Relaxed crystal structures

Bi2Sn2Te5 (P-3m1), relaxed in r2SCAN+rVV10:
{"group": "P-3m1", "cell": {"a": 4.405, "c": 18.267}, "sites": [["Te", "1a", 0, 0, 0], ["Bi", "2d", "1/3", "2/3", 0.1114], ["Te", "2d", "2/3", "1/3", 0.206], ["Sn", "2c", 0, 0, 0.3339], ["Te", "2d", "1/3", "2/3", 0.4182]]}

Sn2Sb2Te5 (P-3m1), relaxed in r2SCAN+rVV10:
{"group": "P-3m1", "cell": {"a": 4.346, "c": 18.032}, "sites": [["Te", "1a", 0, 0, 0], ["Sb", "2d", "1/3", "2/3", 0.1074], ["Te", "2d", "2/3", "1/3", 0.2015], ["Sn", "2c", 0, 0, 0.3288], ["Te", "2d", "1/3", "2/3", 0.416]]}

Sn3Sb2Te6 (R-3m), relaxed in r2SCAN+rVV10:
{"group": "R-3m", "cell": {"a": 4.369, "c": 65.195}, "sites": [["Sn", "3a", 0, 0, 0], ["Te", "6c", 0, 0, 0.362], ["Sb", "6c", 0, 0, 0.7254], ["Te", "6c", 0, 0, 0.0843], ["Sn", "6c", 0, 0, 0.4529], ["Te", "6c", 0, 0, 0.8101]]}

Bi2Sn3Te6 (R-3m), relaxed in r2SCAN+rVV10:
{"group": "R-3m", "cell": {"a": 4.417, "c": 65.647}, "sites": [["Sn", "3a", 0, 0, 0], ["Te", "6c", 0, 0, 0.3615], ["Bi", "6c", 0, 0, 0.7259], ["Te", "6c", 0, 0, 0.0854], ["Sn", "6c", 0, 0, 0.4541], ["Te", "6c", 0, 0, 0.8107]]}

Sn3Sb2Te6 (R-3m), relaxed in r2SCAN+rVV10:
{"group": "R-3m", "cell": {"a": 4.392, "c": 63.867}, "sites": [["Sn", "3a", 0, 0, 0], ["Te", "6c", 0, 0, 0.3626], ["Sn", "6c", 0, 0, 0.7256], ["Te", "6c", 0, 0, 0.0878], ["Sb", "6c", 0, 0, 0.4519], ["Te", "6c", 0, 0, 0.8108]]}

Sn3Sb2Te6 (Cmcm), relaxed in r2SCAN+rVV10:
{"group": "Cmcm", "cell": {"a": 4.383, "b": 14.504, "c": 22.622}, "sites": [["Sn", "4c", 0, 0.2915, 0.25], ["Sb", "8f", 0, 0.579, 0.1262], ["Sn", "8f", 0, 0.8544, 0.0456], ["Te", "8f", 0, 0.2338, 0.1077], ["Te", "4b", 0, 0.5, 0], ["Te", "4c", 0, 0.6506, 0.25], ["Te", "8f", 0, 0.949, 0.1618]]}
